Relaxed structures from a DFT study of EtSH adsorbed on Si(111), with one H on each top Si atom

They can include metastable forms and reference structures, such as a clean host or a free molecule. Learned potentials proposed many of the starting structures, and made any amorphous part.

A slab (C2H24SSi54), relaxed in r2SCAN+rVV10 with the first 27 atoms held:
81
Lattice="11.531 0 0 -5.7655 9.9862 0 0 0 31" pbc="T T F"
H 1.922 1.11 5
H 5.766 1.11 5
H 9.609 1.11 5
H 0 4.438 5
H 3.844 4.438 5
H 7.687 4.438 5
H -1.922 7.767 5
H 1.922 7.767 5
H 5.766 7.767 5
Si 1.922 1.11 6.496
Si 5.766 1.11 6.496
Si 9.609 1.11 6.496
Si 0 4.438 6.496
Si 3.844 4.438 6.496
Si 7.687 4.438 6.496
Si -1.922 7.767 6.496
Si 1.922 7.767 6.496
Si 5.766 7.767 6.496
Si 0 0 7.28
Si 3.844 0 7.28
Si 7.687 0 7.28
Si -1.922 3.329 7.28
Si 1.922 3.329 7.28
Si 5.766 3.329 7.28
Si -3.844 6.657 7.28
Si 0 6.657 7.28
Si 3.844 6.657 7.28
Si 0.001 0 9.629
Si 3.843 0.001 9.629
Si 7.689 0.003 9.63
Si 1.922 3.328 9.629
Si 5.769 3.328 9.632
Si 9.608 3.327 9.631
Si -3.844 6.657 9.629
Si 0.001 6.656 9.624
Si 3.845 6.657 9.628
Si 0.001 2.219 10.417
Si 3.845 2.22 10.416
Si 7.689 2.219 10.433
Si -1.919 5.548 10.41
Si 1.922 5.548 10.412
Si 5.766 5.547 10.417
Si -3.843 8.876 10.417
Si 0.002 8.874 10.405
Si 3.845 8.876 10.414
Si 0.001 2.219 12.769
Si 3.843 2.22 12.769
Si 7.693 2.221 12.794
Si -1.918 5.549 12.758
Si 1.919 5.548 12.762
Si 5.769 5.548 12.769
Si -3.842 8.876 12.769
Si 0.001 8.87 12.752
Si 3.846 8.877 12.764
Si 1.923 1.109 13.532
Si 5.763 1.097 13.517
Si 9.618 1.104 13.541
Si 0 4.438 13.529
Si 3.841 4.442 13.524
Si 7.696 4.449 13.535
Si -1.918 7.765 13.524
Si 1.924 7.767 13.523
Si 5.767 7.766 13.529
H 5.736 1.046 15.011
H 1.927 1.11 15.028
H 9.639 1.088 15.034
H 0 4.443 15.025
H 3.823 4.453 15.02
H 7.724 4.485 15.027
H -1.91 7.766 15.02
H 1.917 7.771 15.02
H 5.765 7.766 15.025
H 5.816 3.264 15.933
H 7.246 1.17 16.756
C 5.954 3.156 17.011
H 4.658 1.443 17.242
S 7.557 2.352 17.317
H 3.85 3 17.447
H 6.08 4.163 17.416
C 4.773 2.45 17.648
H 4.902 2.365 18.727

A slab (C2H24SSi54), relaxed in r2SCAN+rVV10 with the first 27 atoms held:
81
Lattice="11.531 0 0 -5.7655 9.9862 0 0 0 31" pbc="T T F"
H 1.922 1.11 5
H 5.766 1.11 5
H 9.609 1.11 5
H 0 4.438 5
H 3.844 4.438 5
H 7.687 4.438 5
H -1.922 7.767 5
H 1.922 7.767 5
H 5.766 7.767 5
Si 1.922 1.11 6.496
Si 5.766 1.11 6.496
Si 9.609 1.11 6.496
Si 0 4.438 6.496
Si 3.844 4.438 6.496
Si 7.687 4.438 6.496
Si -1.922 7.767 6.496
Si 1.922 7.767 6.496
Si 5.766 7.767 6.496
Si 0 0 7.28
Si 3.844 0 7.28
Si 7.687 0 7.28
Si -1.922 3.329 7.28
Si 1.922 3.329 7.28
Si 5.766 3.329 7.28
Si -3.844 6.657 7.28
Si 0 6.657 7.28
Si 3.844 6.657 7.28
Si 0.002 -0.001 9.63
Si 3.844 0.001 9.632
Si 7.688 0 9.629
Si -1.922 3.328 9.625
Si 1.924 3.329 9.629
Si 5.765 3.328 9.629
Si -3.844 6.659 9.63
Si 0.002 6.658 9.629
Si 3.844 6.657 9.629
Si 0 2.22 10.41
Si 3.845 2.219 10.422
Si 7.689 2.22 10.413
Si -1.921 5.546 10.407
Si 1.923 5.547 10.417
Si 5.766 5.547 10.415
Si -3.842 8.877 10.426
Si 0.001 8.878 10.417
Si 3.845 8.876 10.415
Si 0 2.219 12.757
Si 3.846 2.218 12.776
Si 7.689 2.219 12.763
Si -1.92 5.542 12.754
Si 1.924 5.547 12.769
Si 5.766 5.545 12.766
Si -3.843 8.88 12.783
Si 0.004 8.881 12.769
Si 3.844 8.877 12.767
Si 1.919 1.119 13.535
Si 5.772 1.113 13.536
Si 9.612 1.111 13.526
Si 0 4.436 13.524
Si 3.846 4.437 13.534
Si 7.691 4.438 13.526
Si -1.915 7.758 13.516
Si 1.923 7.766 13.53
Si 5.763 7.763 13.529
H 1.898 1.149 15.027
H 5.795 1.12 15.029
H 9.616 1.113 15.022
H -0.007 4.436 15.02
H 3.848 4.442 15.03
H 7.697 4.443 15.022
H -1.897 7.713 15.01
H 1.922 7.768 15.026
H 5.748 7.753 15.026
H -3.738 8.894 16.044
H -1.158 9.119 16.689
C -3.5 8.987 17.106
S 3.774 0.003 17.283
H -2.633 7.021 17.323
H -4.282 9.603 17.554
H 7.165 7.091 17.651
C -3.422 7.628 17.772
H -3.208 7.723 18.837

A slab (C2H24SSi54), relaxed in r2SCAN+rVV10 with the first 27 atoms held:
81
Lattice="11.531 0 0 -5.7655 9.9862 0 0 0 31" pbc="T T F"
H 1.922 1.11 5
H 5.766 1.11 5
H 9.609 1.11 5
H 0 4.438 5
H 3.844 4.438 5
H 7.687 4.438 5
H -1.922 7.767 5
H 1.922 7.767 5
H 5.766 7.767 5
Si 1.922 1.11 6.496
Si 5.766 1.11 6.496
Si 9.609 1.11 6.496
Si 0 4.438 6.496
Si 3.844 4.438 6.496
Si 7.687 4.438 6.496
Si -1.922 7.767 6.496
Si 1.922 7.767 6.496
Si 5.766 7.767 6.496
Si 0 0 7.28
Si 3.844 0 7.28
Si 7.687 0 7.28
Si -1.922 3.329 7.28
Si 1.922 3.329 7.28
Si 5.766 3.329 7.28
Si -3.844 6.657 7.28
Si 0 6.657 7.28
Si 3.844 6.657 7.28
Si 0 0.001 9.629
Si 3.844 0 9.629
Si 7.688 -0.001 9.629
Si -1.92 3.329 9.631
Si 1.921 3.327 9.629
Si 5.766 3.327 9.629
Si -3.841 6.657 9.63
Si -0.001 6.657 9.63
Si 3.843 6.659 9.625
Si 0 2.218 10.422
Si 3.844 2.219 10.417
Si 7.689 2.218 10.416
Si -1.92 5.547 10.426
Si 1.924 5.548 10.41
Si 5.765 5.549 10.407
Si -3.843 8.877 10.415
Si 0.001 8.876 10.415
Si 3.845 8.875 10.414
Si 0 2.218 12.775
Si 3.844 2.219 12.768
Si 7.691 2.214 12.768
Si -1.917 5.547 12.784
Si 1.924 5.548 12.758
Si 5.762 5.55 12.754
Si -3.844 8.879 12.765
Si 0.003 8.877 12.766
Si 3.845 8.877 12.764
Si 1.923 1.109 13.534
Si 5.767 1.109 13.529
Si 9.611 1.105 13.537
Si 0.013 4.437 13.536
Si 3.845 4.439 13.524
Si 7.679 4.437 13.515
Si -1.921 7.773 13.529
Si 1.925 7.765 13.526
Si 5.767 7.765 13.526
H 1.927 1.105 15.029
H 5.77 1.109 15.026
H 9.607 1.085 15.03
H 0.048 4.437 15.028
H 3.849 4.446 15.02
H 7.632 4.44 15.009
H -1.921 7.794 15.025
H 1.924 7.761 15.022
H 5.769 7.758 15.023
H -1.944 5.473 16.02
H 8.483 3.146 16.703
C -1.997 5.251 17.088
S -1.889 3.448 17.315
H 7.396 5.495 17.27
H -1.077 5.63 17.537
H -3.206 6.967 17.571
C -3.22 5.884 17.721
H -3.259 5.68 18.791

A slab (C2H24SSi54), relaxed in r2SCAN+rVV10 with the first 27 atoms held:
81
Lattice="11.531 0 0 -5.7655 9.9862 0 0 0 31" pbc="T T F"
H 1.922 1.11 5
H 5.766 1.11 5
H 9.609 1.11 5
H 0 4.438 5
H 3.844 4.438 5
H 7.687 4.438 5
H -1.922 7.767 5
H 1.922 7.767 5
H 5.766 7.767 5
Si 1.922 1.11 6.496
Si 5.766 1.11 6.496
Si 9.609 1.11 6.496
Si 0 4.438 6.496
Si 3.844 4.438 6.496
Si 7.687 4.438 6.496
Si -1.922 7.767 6.496
Si 1.922 7.767 6.496
Si 5.766 7.767 6.496
Si 0 0 7.28
Si 3.844 0 7.28
Si 7.687 0 7.28
Si -1.922 3.329 7.28
Si 1.922 3.329 7.28
Si 5.766 3.329 7.28
Si -3.844 6.657 7.28
Si 0 6.657 7.28
Si 3.844 6.657 7.28
Si 0 0.001 9.629
Si 3.845 0.001 9.63
Si 7.688 0 9.629
Si -1.92 3.328 9.629
Si 1.922 3.327 9.631
Si 5.765 3.327 9.63
Si -3.842 6.657 9.625
Si 0 6.657 9.628
Si 3.843 6.658 9.629
Si 0.001 2.219 10.422
Si 3.844 2.219 10.426
Si 7.689 2.219 10.415
Si -1.922 5.547 10.414
Si 1.922 5.547 10.416
Si 5.769 5.548 10.407
Si -3.843 8.875 10.41
Si 0.001 8.876 10.415
Si 3.845 8.876 10.416
Si 0.002 2.22 12.775
Si 3.843 2.216 12.783
Si 7.692 2.219 12.765
Si -1.92 5.547 12.764
Si 1.918 5.548 12.767
Si 5.772 5.55 12.754
Si -3.842 8.875 12.758
Si 0.001 8.874 12.766
Si 3.846 8.877 12.768
Si 1.918 1.1 13.536
Si 5.774 1.106 13.529
Si 9.612 1.109 13.534
Si -0.002 4.439 13.537
Si 3.851 4.447 13.514
Si 7.688 4.438 13.526
Si -1.922 7.766 13.526
Si 1.925 7.766 13.529
Si 5.77 7.766 13.524
H 1.902 1.07 15.028
H 5.793 1.096 15.025
H 9.606 1.108 15.029
H 7.681 4.44 15.023
H -0.015 4.453 15.03
H 3.877 4.487 15.008
H -1.924 7.768 15.022
H 1.924 7.764 15.025
H 5.773 7.759 15.02
H 3.801 2.283 16.018
H 2.34 4.406 16.705
C 3.642 2.445 17.086
S 2.027 3.252 17.32
H 4.921 4.179 17.25
H 3.516 1.461 17.542
H 5.736 2.641 17.554
C 4.805 3.194 17.707
H 4.655 3.335 18.777
